Relaxed crystal structures

Ni9ZnAs2 (I4/mmm), relaxed in r2SCAN:
{"group": "I4/mmm", "cell": {"a": 3.573, "c": 20.957}, "sites": [["Ni", "2a", 0, 0, 0], ["Ni", "4d", 0, 0.5, 0.25], ["Ni", "4e", 0, 0, 0.3356], ["Ni", "8g", 0, 0.5, 0.0827], ["Zn", "2b", 0, 0, 0.5], ["As", "4e", 0, 0, 0.169]]}

Ni3Zn (Pm-3m), relaxed in PBE:
{"group": "Pm-3m", "cell": {"a": 3.579}, "sites": [["Zn", "1a", 0, 0, 0], ["Ni", "3c", 0, 0.5, 0.5]]}

Ni11Zn (C2/m), relaxed in r2SCAN:
{"group": "C2/m", "cell": {"a": 6.995, "b": 6.985, "c": 5.528, "beta": 108.47}, "sites": [["Zn", "2a", 0, 0, 0], ["Ni", "2b", 0, 0.5, 0], ["Ni", "4e", 0.25, 0.25, 0], ["Ni", "4i", 0.3354, 0, 0.3323], ["Ni", "4i", 0.8329, 0, 0.339], ["Ni", "8j", 0.0842, 0.2521, 0.3363]]}

Ni8Zn (I4/mmm), relaxed in r2SCAN:
{"group": "I4/mmm", "cell": {"a": 7.424, "c": 3.497}, "sites": [["Zn", "2a", 0, 0, 0], ["Ni", "8h", 0.3311, 0.3311, 0], ["Ni", "8i", 0.3354, 0, 0]]}

Ni3Zn (I4/mmm), relaxed in r2SCAN:
{"group": "I4/mmm", "cell": {"a": 3.55, "c": 13.966}, "sites": [["Zn", "4e", 0, 0, 0.1248], ["Ni", "4c", 0, 0.5, 0], ["Ni", "4d", 0, 0.5, 0.25], ["Ni", "4e", 0, 0, 0.3743]]}

Ni3Zn (I4/mmm), relaxed in r2SCAN:
{"group": "I4/mmm", "cell": {"a": 3.542, "c": 21.043}, "sites": [["Zn", "2a", 0, 0, 0], ["Zn", "4e", 0, 0, 0.1665], ["Ni", "2b", 0, 0, 0.5], ["Ni", "4d", 0, 0.5, 0.25], ["Ni", "4e", 0, 0, 0.3325], ["Ni", "8g", 0, 0.5, 0.0838]]}
